Relaxed crystal structures

Ti2Ga5 (P4/mbm), relaxed in r2SCAN:
{"group": "P4/mbm", "cell": {"a": 9.098, "c": 2.782}, "sites": [["Ti", "4g", 0.1807, 0.6807, 0], ["Ga", "2c", 0, 0.5, 0.5], ["Ga", "8j", 0.0608, 0.2079, 0.5]]}

Ti2Ga5 (Cmcm), relaxed in r2SCAN:
{"group": "Cmcm", "cell": {"a": 3.788, "b": 30.953, "c": 3.73}, "sites": [["Ti", "4c", 0, 0.5388, 0.25], ["Ti", "4c", 0, 0.8204, 0.25], ["Ga", "4c", 0, 0.1076, 0.25], ["Ga", "4c", 0, 0.2503, 0.25], ["Ga", "4c", 0, 0.3921, 0.25], ["Ga", "4c", 0, 0.6783, 0.25], ["Ga", "4c", 0, 0.9706, 0.25]]}

Ti4AgZn (P4/mmm), relaxed in r2SCAN:
{"group": "P4/mmm", "cell": {"a": 2.984, "c": 11.172}, "sites": [["Ti", "2g", 0, 0, 0.3435], ["Ti", "2h", 0.5, 0.5, 0.1784], ["Ag", "1a", 0, 0, 0], ["Zn", "1d", 0.5, 0.5, 0.5]]}
